Relaxed surfaces of MgGa2Se2Br2 (R-3m)

Miller indices refer to the conventional cell with roughly a = 3.8 Å, c = 42.4 Å. A slab's termination, or an adsorbate's site, needn't be the most stable one. Unless it was free, the lattice is the bulk crystal's, which may come from another functional.

A (0001) slab (2 Br, 2 Ga, 1 Mg and 2 Se atoms), relaxed in r2SCAN+rVV10 with the first 3 atoms held:
7
Lattice="3.7862 0 0 -1.8931 3.2789 0 0 0 25.3649" pbc="T T F"
Ga 1.893 1.093 10.726
Se 0 2.186 11.867
Br 1.893 1.093 15.177
Se 0 0 7.16
Ga 1.893 1.093 8.302
Mg 0 2.186 16.691
Br 0 0 18.205

A (0 1 -1 11) slab (20 Br, 20 Ga, 10 Mg and 20 Se atoms), relaxed in r2SCAN+rVV10:
70
Lattice="3.7862 0 0 0 37.4488 0 0 0 27.1568" pbc="T T F"
Br 0 21.146 7.081
Br 0 24.719 7.068
Mg 1.893 23.047 7.459
Se 1.893 9.802 7.938
Se 0 28.647 7.954
Ga 0 11.35 8.23
Ga 1.893 30.186 8.302
Se 1.893 14.929 8.924
Se 0 33.746 9.088
Ga 0 13.579 9.229
Ga 1.893 32.389 9.362
Br 1.893 18.848 9.547
Br 0 3.776 9.656
Mg 0 20.678 9.736
Br 0 0.213 9.762
Br 1.893 22.566 9.999
Mg 1.893 2.115 10.092
Se 0 7.587 10.399
Ga 1.893 9.151 10.384
Se 1.893 26.375 10.383
Ga 0 27.941 10.379
Se 0 12.64 11.599
Se 1.893 31.404 11.713
Ga 1.893 11.11 11.811
Ga 0 29.865 11.859
Br 0 16.644 12.07
Mg 1.893 18.484 12.225
Br 1.893 35.422 12.266
Br 0 20.356 12.389
Mg 0 37.258 12.415
Br 1.893 1.699 12.651
Ga 0 7.122 12.831
Ga 1.893 25.87 12.809
Se 1.893 5.551 12.929
Se 0 24.301 12.894
Se 1.893 10.62 14.228
Ga 0 9.05 14.326
Ga 1.893 27.751 14.348
Se 0 29.319 14.263
Br 1.893 14.473 14.506
Mg 0 16.363 14.742
Br 0 33.265 14.768
Br 1.893 18.199 14.891
Mg 1.893 35.136 14.932
Br 0 36.976 15.086
Ga 1.893 5.062 15.345
Ga 0 23.756 15.298
Se 1.893 22.217 15.444
Se 0 3.531 15.558
Ga 1.893 7.021 16.772
Se 0 8.585 16.758
Ga 0 25.679 16.778
Se 1.893 27.246 16.774
Mg 1.893 14.057 17.065
Br 1.893 31.055 17.158
Br 0 15.959 17.395
Mg 0 32.942 17.42
Br 0 12.396 17.501
Br 1.893 34.772 17.61
Ga 1.893 21.232 17.795
Ga 0 2.592 17.927
Se 0 19.875 18.068
Se 1.893 1.243 18.233
Ga 0 4.822 18.927
Ga 1.893 23.435 18.855
Se 1.893 6.37 19.219
Se 0 24.974 19.203
Mg 1.893 30.573 19.698
Br 0 28.902 20.089
Br 0 32.474 20.076

A (1 0 -1 19) slab (12 Br, 12 Ga, 6 Mg and 12 Se atoms), relaxed in r2SCAN+rVV10 with the first 21 atoms held:
42
Lattice="3.7862 0 0 -1.8931 25.2449 0 0 0 28.9989" pbc="T T F"
Se 1.893 22.593 12.517
Ga 1.893 3.871 12.691
Br 1.893 11.797 12.758
Mg 1.893 14.456 12.756
Br 1.893 17.115 12.753
Ga 1.893 25.041 12.82
Se 1.893 6.319 12.995
Se 1.893 0.046 14.381
Ga 0 6.569 14.555
Br 0 14.494 14.622
Mg 0 17.153 14.62
Br 0 19.812 14.618
Ga 1.893 2.493 14.685
Se 0 9.016 14.859
Se 0 2.743 16.246
Ga 1.893 9.266 16.42
Ga 0 5.19 16.549
Br 1.893 17.191 16.487
Mg 1.893 19.85 16.485
Br 1.893 22.509 16.482
Se 1.893 11.713 16.724
Br 0 8.329 7.441
Se 1.893 23.188 7.36
Ga 0 23.73 8.628
Mg 1.893 9.032 8.976
Br 1.893 11.655 8.999
Se 1.893 0.924 9.266
Ga 0 1.162 10.797
Br 0 9.04 10.929
Mg 0 11.697 10.885
Br 0 14.387 10.888
Ga 0 22.844 10.931
Se 0 3.614 11.139
Se 1.893 5.451 18.098
Ga 0 11.464 18.309
Ga 1.893 7.903 18.441
Br 0 19.877 18.376
Mg 0 22.497 18.435
Se 0 8.14 19.973
Br 1.893 23.182 19.978
Ga 0 10.579 20.612
Se 1.893 11.12 21.881

A (1 0 -1 10) slab (10 Br, 10 Ga, 5 Mg and 10 Se atoms), relaxed in r2SCAN+rVV10:
35
Lattice="3.7862 0 0 0 18.0421 0 0 0 29.3461" pbc="T T F"
Se 0 12.153 7
Br 1.893 2.076 7.649
Ga 1.893 12.172 8.376
Mg 0 2.214 9.326
Se 1.893 14.296 9.786
Br 0 4.689 10.212
Ga 1.893 10.665 10.316
Br 1.893 1.58 11.179
Ga 0 14.1 11.314
Se 0 9.991 11.753
Mg 1.893 4.103 12.01
Se 0 16.337 12.36
Br 1.893 6.654 12.875
Ga 0 12.247 12.886
Br 0 3.598 13.81
Ga 1.893 16.092 13.911
Se 1.893 11.94 14.426
Mg 0 6.124 14.673
Se 1.893 0.308 14.92
Ga 1.893 14.198 15.435
Br 0 8.65 15.536
Ga 0 0.001 16.46
Br 1.893 5.594 16.471
Se 0 13.953 16.986
Mg 1.893 8.145 17.336
Se 0 2.258 17.593
Ga 0 16.191 18.032
Br 1.893 10.669 18.167
Ga 1.893 1.583 19.03
Br 0 7.559 19.134
Se 1.893 15.995 19.56
Mg 0 10.035 20.02
Ga 1.893 0.076 20.97
Br 1.893 10.172 21.697
Se 0 0.096 22.346
